Relaxed structures: F-43m CuI(111)A on I222 Ag2BaSnS4(100)

8 cells of CuI(111)A on 2 of Ag2BaSnS4(100), with [10-1] along [001]; the film is strained by −2.5% and −4.4% in the plane and +3.1% along its normal. The learned potential PET-MAD placed the film on the substrate, for up to three pairs of terminations. DFT then relaxed up to 6 Å on each side of the interface, with the rest of the substrate held and the rest of the film rigid, and the same atoms of each slab alone.

The interface (28 Ag, 14 Ba, 56 Cu, 56 I, 56 S and 14 Sn atoms), relaxed in r2SCAN+rVV10:
224
Lattice="0 8.0893 0 -14.3004 0 0 0 0 61.44" pbc="T T F"
S -9.349 1.542 6.567
S -2.199 1.542 6.567
S -12.104 6.558 6.561
S -4.954 6.558 6.561
Sn -10.726 0.003 7.751
Sn -3.576 0.003 7.751
Ag -7.352 1.439 8.059
Ag -0.202 1.439 8.059
Ba -10.728 4.049 8.121
Ba -3.578 4.049 8.121
Ag -14.095 6.648 8.061
Ag -6.945 6.648 8.061
S -12.233 1.328 9.184
S -5.083 1.328 9.184
S -9.223 6.768 9.186
S -2.073 6.768 9.186
S -8.611 2.674 10.078
S -1.461 2.674 10.078
S -12.846 5.421 10.081
S -5.696 5.421 10.081
Ag -10.786 1.654 11.322
Ag -3.636 1.654 11.322
Ag -10.67 6.452 11.319
Ag -3.519 6.452 11.319
Sn -7.152 4.045 11.375
Sn -0.001 4.045 11.375
Ba -7.151 0.001 11.479
Ba -0.001 0.001 11.479
S -12.909 2.666 12.78
S -5.759 2.666 12.78
S -8.541 5.423 12.78
S -1.391 5.423 12.78
S -9.334 1.379 13.422
S -2.184 1.379 13.422
S -12.116 6.71 13.422
S -4.966 6.71 13.422
Sn -10.725 0 14.813
Sn -3.575 0 14.813
Ag -7.15 2.521 14.813
Ag 0 2.521 14.813
Ba -10.725 4.045 14.813
Ba -3.575 4.045 14.813
Ag -7.15 5.568 14.813
Ag 0 5.568 14.813
S -12.116 1.379 16.203
S -4.966 1.379 16.203
S -9.334 6.71 16.203
S -2.184 6.71 16.203
S -8.541 2.666 16.845
S -1.391 2.666 16.845
S -12.909 5.423 16.845
S -5.759 5.423 16.845
Ba -7.15 0 18.235
Ba 0 0 18.235
Ag -10.725 1.523 18.235
Ag -3.575 1.523 18.235
Sn -7.15 4.045 18.235
Sn 0 4.045 18.235
Ag -10.725 6.566 18.235
Ag -3.575 6.566 18.235
S -12.909 2.666 19.626
S -5.759 2.666 19.626
S -8.541 5.423 19.626
S -1.391 5.423 19.626
S -9.334 1.379 20.267
S -2.184 1.379 20.267
S -12.116 6.71 20.267
S -4.966 6.71 20.267
Sn -10.725 0 21.658
Sn -3.575 0 21.658
Ag -7.15 2.521 21.658
Ag 0 2.521 21.658
Ba -10.725 4.045 21.658
Ba -3.575 4.045 21.658
Ag -7.15 5.568 21.658
Ag 0 5.568 21.658
S -12.116 1.379 23.048
S -4.966 1.379 23.048
S -9.334 6.71 23.048
S -2.184 6.71 23.048
S -8.541 2.666 23.69
S -1.391 2.666 23.69
S -12.909 5.423 23.69
S -5.759 5.423 23.69
Ba -14.298 0 24.968
Ba -7.147 0 24.969
Ag -10.657 1.61 25.126
Ag -3.507 1.619 25.126
Sn -14.297 4.048 25.103
Sn -7.148 4.049 25.103
Ag -10.736 6.537 25.111
Ag -3.588 6.528 25.11
S -12.838 2.624 26.369
S -5.689 2.624 26.368
S -8.605 5.433 26.41
S -1.457 5.431 26.41
S -12.17 6.751 27.16
S -5.02 6.751 27.162
S -9.305 1.292 27.3
S -2.154 1.293 27.301
Ag -0.148 6.709 28.349
Ag -14.238 1.571 28.381
Ag -7.088 1.569 28.382
Ba -10.751 4.006 28.405
Ba -3.606 4.006 28.405
Ag -7.294 6.709 28.356
Sn -10.778 8.007 28.688
Sn -3.626 8.006 28.689
S -12.21 1.415 29.864
S -5.058 1.415 29.864
I -13.938 4.287 29.932
I -6.8 4.279 29.932
S -9.385 6.527 29.915
S -2.236 6.522 29.914
Cu -12.394 1.492 32.045
Cu -5.236 1.502 32.046
Cu -9.64 6.255 32.087
Cu -2.486 6.252 32.088
Cu -13.064 4.052 32.34
Cu -5.921 4.054 32.34
I -10.694 4.15 33.187
I -3.549 4.15 33.185
I -10.617 0.204 33.35
I -3.462 0.203 33.348
I -7.406 2.139 33.273
I -0.258 2.144 33.271
I -7.203 6.196 33.265
I -0.05 6.195 33.264
Cu -13.085 0.18 34.214
Cu -5.928 0.177 34.209
Cu -3.735 0.129 35.849
Cu -7.177 2.09 35.798
Cu -0.026 2.09 35.797
Cu -10.793 4.19 35.759
Cu -3.643 4.19 35.758
Cu -7.196 6.265 35.788
Cu -0.045 6.267 35.786
Cu -10.883 0.129 35.852
I -8.443 0.133 36.871
I -1.293 0.133 36.871
I -12.018 2.155 36.871
I -4.868 2.155 36.871
I -8.443 4.178 36.871
I -1.293 4.178 36.871
I -12.018 6.2 36.871
I -4.868 6.2 36.871
Cu -8.42 0.133 39.438
Cu -1.27 0.133 39.438
Cu -11.995 2.155 39.438
Cu -4.845 2.155 39.438
Cu -8.42 4.177 39.438
Cu -1.27 4.177 39.438
Cu -11.995 6.199 39.438
Cu -4.845 6.199 39.438
I -13.21 0.133 40.436
I -6.06 0.133 40.436
I -9.635 2.155 40.436
I -2.485 2.155 40.436
I -13.21 4.178 40.436
I -6.06 4.178 40.436
I -9.635 6.2 40.436
I -2.485 6.2 40.436
Cu -13.187 0.133 43.002
Cu -6.036 0.133 43.002
Cu -9.611 2.155 43.002
Cu -2.461 2.155 43.002
Cu -13.187 4.177 43.002
Cu -6.036 4.177 43.002
Cu -9.611 6.199 43.002
Cu -2.461 6.199 43.002
I -10.827 0.133 44.001
I -3.676 0.133 44.001
I -7.252 2.155 44.001
I -0.101 2.155 44.001
I -10.827 4.178 44.001
I -3.676 4.178 44.001
I -7.252 6.2 44.001
I -0.101 6.2 44.001
Cu -10.803 0.133 46.567
Cu -3.653 0.133 46.567
Cu -7.228 2.155 46.567
Cu -0.078 2.155 46.567
Cu -10.803 4.177 46.567
Cu -3.653 4.177 46.567
Cu -7.228 6.199 46.567
Cu -0.078 6.199 46.567
I -8.443 0.133 47.565
I -1.293 0.133 47.565
I -12.018 2.155 47.565
I -4.868 2.155 47.565
I -8.443 4.178 47.565
I -1.293 4.178 47.565
I -12.018 6.2 47.565
I -4.868 6.2 47.565
Cu -8.466 0.096 50.123
Cu -1.314 0.177 50.121
Cu -12.021 2.157 50.133
Cu -4.829 2.154 50.122
Cu -1.316 4.14 50.123
Cu -8.465 4.222 50.121
Cu -11.979 6.199 50.122
Cu -4.871 6.202 50.133
I -13.247 0.118 51.095
I -6.1 0.151 51.097
I -9.646 2.16 51.092
I -13.25 4.195 51.097
I -6.097 4.162 51.095
I -2.496 6.205 51.092
I -2.516 2.159 51.161
I -9.667 6.203 51.161
Cu -12.8 0.844 53.487
Cu -10.548 2.161 53.464
Cu -12.823 3.448 53.488
Cu -5.649 4.889 53.487
Cu -3.398 6.206 53.464
Cu -5.673 7.493 53.488
Cu -2.509 2.153 53.723
Cu -9.659 6.198 53.723
I -0.204 2.131 54.837
I -7.354 6.176 54.837
I -10.834 0.085 54.868
I -3.712 0.195 54.862
I -3.684 4.13 54.868
I -10.862 4.239 54.862

The strained slab of F-43m CuI(111)A alone (56 Cu and 56 I atoms), relaxed in r2SCAN+rVV10:
112
Lattice="0 8.0893 0 -14.3004 0 0 0 0 38.4" pbc="T T F"
I -12.648 3.247 6.75
I -5.499 3.248 6.749
Cu -12.289 1.955 8.876
Cu -5.142 1.953 8.873
Cu -13.12 4.303 9.045
Cu -5.968 4.302 9.046
I -10.663 0.215 9.881
I -3.515 0.214 9.88
I -7.2 6.36 9.961
I -0.049 6.361 9.962
I -7.489 2.323 10.118
I -0.338 2.323 10.118
I -10.719 4.232 10.064
I -3.568 4.233 10.064
Cu -13.056 0.419 10.723
Cu -5.909 0.418 10.721
Cu -9.538 6.2 11.248
Cu -2.39 6.202 11.25
Cu -10.849 0.097 12.434
Cu -3.699 0.097 12.434
Cu -7.267 6.227 12.514
Cu -0.117 6.226 12.515
Cu -7.161 2.098 12.586
Cu -0.011 2.098 12.586
Cu -10.763 4.251 12.57
Cu -3.613 4.25 12.57
I -8.438 0.143 13.657
I -1.288 0.143 13.657
I -12.013 2.165 13.657
I -4.863 2.165 13.657
I -8.438 4.188 13.657
I -1.288 4.188 13.657
I -12.013 6.21 13.657
I -4.863 6.21 13.657
Cu -8.415 0.143 16.224
Cu -1.265 0.143 16.224
Cu -11.99 2.165 16.224
Cu -4.84 2.165 16.224
Cu -8.415 4.187 16.224
Cu -1.265 4.187 16.224
Cu -11.99 6.21 16.224
Cu -4.84 6.21 16.224
I -13.205 0.143 17.222
I -6.055 0.143 17.222
I -9.63 2.165 17.222
I -2.48 2.165 17.222
I -13.205 4.188 17.222
I -6.055 4.188 17.222
I -9.63 6.21 17.222
I -2.48 6.21 17.222
Cu -13.182 0.143 19.788
Cu -6.031 0.143 19.788
Cu -9.607 2.165 19.788
Cu -2.456 2.165 19.788
Cu -13.182 4.187 19.788
Cu -6.031 4.187 19.788
Cu -9.607 6.21 19.788
Cu -2.456 6.21 19.788
I -10.822 0.143 20.787
I -3.671 0.143 20.787
I -7.247 2.165 20.787
I -0.096 2.165 20.787
I -10.822 4.188 20.787
I -3.671 4.188 20.787
I -7.247 6.21 20.787
I -0.096 6.21 20.787
Cu -10.798 0.143 23.353
Cu -3.648 0.143 23.353
Cu -7.223 2.165 23.353
Cu -0.073 2.165 23.353
Cu -10.798 4.187 23.353
Cu -3.648 4.187 23.353
Cu -7.223 6.21 23.353
Cu -0.073 6.21 23.353
I -8.438 0.143 24.351
I -1.288 0.143 24.351
I -12.013 2.165 24.351
I -4.863 2.165 24.351
I -8.438 4.188 24.351
I -1.288 4.188 24.351
I -12.013 6.21 24.351
I -4.863 6.21 24.351
Cu -8.461 0.106 26.909
Cu -1.309 0.187 26.907
Cu -12.016 2.167 26.919
Cu -4.824 2.165 26.908
Cu -8.46 4.232 26.907
Cu -1.311 4.15 26.909
Cu -11.974 6.209 26.908
Cu -4.866 6.212 26.919
I -13.242 0.128 27.881
I -6.095 0.161 27.883
I -9.642 2.171 27.878
I -2.511 2.169 27.947
I -13.245 4.206 27.883
I -6.092 4.173 27.881
I -9.662 6.214 27.947
I -2.491 6.215 27.878
Cu -10.543 2.171 30.25
Cu -3.393 6.216 30.25
Cu -12.795 0.855 30.273
Cu -12.818 3.458 30.274
Cu -5.645 4.899 30.273
Cu -5.668 7.503 30.274
Cu -2.504 2.163 30.509
Cu -9.655 6.208 30.509
I -3.707 0.205 31.648
I -0.199 2.141 31.623
I -10.857 4.25 31.648
I -7.349 6.186 31.623
I -10.829 0.095 31.654
I -3.679 4.14 31.654

The interface (28 Ag, 14 Ba, 56 Cu, 56 I, 56 S and 14 Sn atoms), relaxed in r2SCAN+rVV10:
224
Lattice="0 8.0893 0 -14.3004 0 0 0 0 61.44" pbc="T T F"
S -9.349 1.542 6.812
S -2.199 1.542 6.812
S -12.104 6.558 6.806
S -4.954 6.558 6.806
Sn -10.726 0.003 7.995
Sn -3.576 0.003 7.995
Ag -7.352 1.439 8.304
Ag -0.202 1.439 8.304
Ag -14.095 6.648 8.306
Ag -6.945 6.648 8.306
Ba -10.728 4.049 8.365
Ba -3.578 4.049 8.365
S -12.233 1.328 9.429
S -5.083 1.328 9.429
S -9.223 6.768 9.431
S -2.073 6.768 9.431
S -8.611 2.674 10.322
S -1.461 2.674 10.322
S -12.846 5.421 10.326
S -5.696 5.421 10.326
Ag -10.786 1.654 11.566
Ag -3.636 1.654 11.566
Sn -7.152 4.045 11.62
Sn -0.001 4.045 11.62
Ag -10.67 6.452 11.564
Ag -3.519 6.452 11.564
Ba -7.151 0.001 11.723
Ba -0.001 0.001 11.723
S -12.909 2.666 13.025
S -5.759 2.666 13.025
S -8.541 5.423 13.025
S -1.391 5.423 13.025
S -9.334 1.379 13.667
S -2.184 1.379 13.667
S -12.116 6.71 13.667
S -4.966 6.71 13.667
Sn -10.725 0 15.057
Sn -3.575 0 15.057
Ag -7.15 2.521 15.057
Ag 0 2.521 15.057
Ba -10.725 4.045 15.057
Ba -3.575 4.045 15.057
Ag -7.15 5.568 15.057
Ag 0 5.568 15.057
S -12.116 1.379 16.447
S -4.966 1.379 16.447
S -9.334 6.71 16.447
S -2.184 6.71 16.447
S -8.541 2.666 17.089
S -1.391 2.666 17.089
S -12.909 5.423 17.089
S -5.759 5.423 17.089
Ba -7.15 0 18.48
Ba 0 0 18.48
Ag -10.725 1.523 18.48
Ag -3.575 1.523 18.48
Sn -7.15 4.045 18.48
Sn 0 4.045 18.48
Ag -10.725 6.566 18.48
Ag -3.575 6.566 18.48
S -12.909 2.666 19.87
S -5.759 2.666 19.87
S -8.541 5.423 19.87
S -1.391 5.423 19.87
S -9.334 1.379 20.512
S -2.184 1.379 20.512
S -12.116 6.71 20.512
S -4.966 6.71 20.512
Sn -10.725 0 21.902
Sn -3.575 0 21.902
Ag -7.15 2.521 21.902
Ag 0 2.521 21.902
Ba -10.725 4.045 21.902
Ba -3.575 4.045 21.902
Ag -7.15 5.568 21.902
Ag 0 5.568 21.902
S -12.116 1.379 23.293
S -4.966 1.379 23.293
S -9.334 6.71 23.293
S -2.184 6.71 23.293
S -8.541 2.666 23.934
S -1.391 2.666 23.934
S -12.909 5.423 23.934
S -5.759 5.423 23.934
Ba -7.145 0.001 25.221
Ba -0.012 0.003 25.21
Sn -7.155 4.045 25.341
Sn 0.001 4.047 25.343
Ag -10.696 1.827 25.374
Ag -3.54 1.968 25.357
Ag -3.62 6.113 25.366
Ag -10.755 6.26 25.367
S -12.834 2.703 26.672
S -5.677 2.706 26.675
S -8.615 5.398 26.659
S -1.485 5.382 26.671
S -9.254 1.424 27.496
S -2.116 1.426 27.506
S -12.195 6.717 27.468
S -5.071 6.675 27.521
Ag -7.035 1.437 28.624
Ag -14.193 1.462 28.619
Ag -0.093 6.668 28.595
Ag -7.288 6.647 28.651
Ba -3.59 4.042 28.797
Ba -10.717 4.078 28.771
Sn -10.71 0.001 28.864
Sn -3.583 0.001 28.862
S -2.084 6.613 30.049
S -5.061 1.441 30.12
S -12.2 1.462 30.086
S -9.29 6.639 30.081
Cu -5.329 0.744 32.239
Cu -12.423 0.932 32.254
Cu -1.983 6.814 32.268
I -13.759 6.83 32.943
I -6.749 6.822 32.898
I -13.977 2.78 33.031
I -3.015 4.577 32.99
I -10.245 4.728 32.975
I -6.714 2.825 33.063
I -10.094 0.52 33.156
I -3 0.804 33.258
Cu -5.363 4.93 33.884
Cu -12.61 4.709 34.049
Cu -9.145 2.691 34.138
Cu -6.603 6.605 35.435
Cu -10.383 4.619 35.52
Cu -3.328 4.69 35.522
Cu -13.771 6.6 35.507
Cu -6.874 2.71 35.603
Cu -13.839 2.851 35.562
Cu -10.181 0.778 35.657
Cu -3.058 0.688 35.786
I -0.655 0.664 36.639
I -0.886 4.749 36.642
I -11.456 6.743 36.648
I -7.839 0.573 36.671
I -11.534 2.669 36.702
I -4.429 2.676 36.671
I -7.986 4.755 36.657
I -4.345 6.745 36.67
Cu -7.94 0.661 39.219
Cu -0.79 0.661 39.219
Cu -11.515 2.683 39.219
Cu -4.365 2.683 39.219
Cu -7.94 4.706 39.219
Cu -0.79 4.706 39.219
Cu -11.515 6.728 39.219
Cu -4.365 6.728 39.219
I -12.73 0.661 40.217
I -5.58 0.661 40.217
I -9.155 2.684 40.217
I -2.005 2.684 40.217
I -12.73 4.706 40.217
I -5.58 4.706 40.217
I -9.155 6.728 40.217
I -2.005 6.728 40.217
Cu -12.707 0.661 42.783
Cu -5.556 0.661 42.783
Cu -9.132 2.683 42.783
Cu -1.981 2.683 42.783
Cu -12.707 4.706 42.783
Cu -5.556 4.706 42.783
Cu -9.132 6.728 42.783
Cu -1.981 6.728 42.783
I -10.347 0.661 43.782
I -3.196 0.661 43.782
I -13.922 2.684 43.782
I -6.771 2.684 43.782
I -10.347 4.706 43.782
I -3.196 4.706 43.782
I -13.922 6.728 43.782
I -6.771 6.728 43.782
Cu -10.323 0.661 46.348
Cu -3.173 0.661 46.348
Cu -13.898 2.683 46.348
Cu -6.748 2.683 46.348
Cu -10.323 4.706 46.348
Cu -3.173 4.706 46.348
Cu -13.898 6.728 46.348
Cu -6.748 6.728 46.348
I -7.963 0.661 47.346
I -0.813 0.661 47.346
I -11.538 2.684 47.346
I -4.388 2.684 47.346
I -7.963 4.706 47.346
I -0.813 4.706 47.346
I -11.538 6.728 47.346
I -4.388 6.728 47.346
Cu -7.94 0.661 49.913
Cu -0.79 0.661 49.913
Cu -11.515 2.683 49.913
Cu -4.365 2.683 49.913
Cu -7.94 4.706 49.913
Cu -0.79 4.706 49.913
Cu -11.515 6.728 49.913
Cu -4.365 6.728 49.913
I -12.739 0.662 50.843
I -5.589 4.707 50.843
I -5.582 0.663 50.918
I -9.168 2.694 50.907
I -2.019 2.676 50.905
I -12.732 4.708 50.918
I -9.169 6.721 50.905
I -2.018 6.739 50.907
Cu -12.729 0.639 53.364
Cu -5.579 4.684 53.364
Cu -5.572 0.66 53.533
Cu -2.064 2.616 53.503
Cu -9.225 2.763 53.505
Cu -12.723 4.705 53.533
Cu -9.214 6.66 53.503
Cu -2.075 6.807 53.505
Cu -8.02 0.672 53.636
Cu -0.869 4.716 53.636
I -10.457 0.661 54.586
I -3.259 0.666 54.577
I -13.933 2.595 54.553
I -6.791 2.758 54.584
I -10.41 4.71 54.577
I -3.306 4.706 54.586
I -6.782 6.64 54.553
I -13.942 6.803 54.584

The strained slab of F-43m CuI(111)A alone (56 Cu and 56 I atoms), relaxed in r2SCAN+rVV10:
112
Lattice="0 8.0893 0 -14.3004 0 0 0 0 35.84" pbc="T T F"
I -7.265 2.68 7.143
I -0.175 2.674 7.119
I -7.325 6.722 7.122
I -0.115 6.725 7.142
I -10.739 0.529 7.194
I -3.588 0.785 7.198
I -3.588 4.571 7.193
I -10.735 4.832 7.198
Cu -5.987 0.609 7.971
Cu -13.135 0.705 7.984
Cu -9.706 2.679 8.023
Cu -13.137 4.65 7.958
Cu -5.984 4.75 7.979
Cu -2.556 6.721 8.019
Cu -13.848 2.683 9.591
Cu -6.587 2.678 9.628
Cu -13.738 6.722 9.627
Cu -6.696 6.725 9.594
Cu -3.102 0.567 9.687
Cu -10.259 0.746 9.685
Cu -10.252 4.615 9.688
Cu -3.11 4.788 9.683
I -0.761 0.64 10.784
I -7.915 0.674 10.783
I -11.561 2.681 10.818
I -4.29 2.677 10.795
I -7.911 4.684 10.784
I -0.765 4.719 10.782
I -11.44 6.724 10.795
I -4.409 6.723 10.818
Cu -7.944 0.65 13.351
Cu -0.794 0.65 13.351
Cu -11.519 2.672 13.351
Cu -4.369 2.672 13.351
Cu -7.944 4.695 13.351
Cu -0.794 4.695 13.351
Cu -11.519 6.717 13.351
Cu -4.369 6.717 13.351
I -12.734 0.65 14.349
I -5.584 0.65 14.349
I -9.159 2.673 14.349
I -2.009 2.673 14.349
I -12.734 4.695 14.349
I -5.584 4.695 14.349
I -9.159 6.717 14.349
I -2.009 6.717 14.349
Cu -12.711 0.65 16.916
Cu -5.561 0.65 16.916
Cu -9.136 2.672 16.916
Cu -1.985 2.672 16.916
Cu -12.711 4.695 16.916
Cu -5.561 4.695 16.916
Cu -9.136 6.717 16.916
Cu -1.985 6.717 16.916
I -10.351 0.65 17.914
I -3.201 0.65 17.914
I -13.926 2.673 17.914
I -6.776 2.673 17.914
I -10.351 4.695 17.914
I -3.201 4.695 17.914
I -13.926 6.717 17.914
I -6.776 6.717 17.914
Cu -10.327 0.65 20.48
Cu -3.177 0.65 20.48
Cu -13.902 2.672 20.48
Cu -6.752 2.672 20.48
Cu -10.327 4.695 20.48
Cu -3.177 4.695 20.48
Cu -13.902 6.717 20.48
Cu -6.752 6.717 20.48
I -7.967 0.65 21.478
I -0.817 0.65 21.478
I -11.542 2.673 21.478
I -4.392 2.673 21.478
I -7.967 4.695 21.478
I -0.817 4.695 21.478
I -11.542 6.717 21.478
I -4.392 6.717 21.478
Cu -7.944 0.65 24.045
Cu -0.794 0.65 24.045
Cu -11.519 2.672 24.045
Cu -4.369 2.672 24.045
Cu -7.944 4.695 24.045
Cu -0.794 4.695 24.045
Cu -11.519 6.717 24.045
Cu -4.369 6.717 24.045
I -12.743 0.651 24.975
I -5.586 0.652 25.05
I -9.172 2.683 25.039
I -2.023 2.665 25.037
I -12.736 4.697 25.05
I -5.593 4.696 24.975
I -9.174 6.71 25.037
I -2.022 6.728 25.039
Cu -12.733 0.628 27.497
Cu -5.583 4.673 27.497
Cu -2.068 2.605 27.635
Cu -9.229 2.752 27.637
Cu -9.218 6.649 27.635
Cu -2.079 6.796 27.637
Cu -5.577 0.649 27.666
Cu -12.727 4.694 27.666
Cu -8.024 0.661 27.768
Cu -0.874 4.705 27.768
I -10.461 0.65 28.718
I -3.264 0.655 28.709
I -13.937 2.584 28.685
I -6.796 2.747 28.716
I -10.414 4.699 28.709
I -3.311 4.695 28.718
I -6.787 6.629 28.685
I -13.946 6.792 28.716
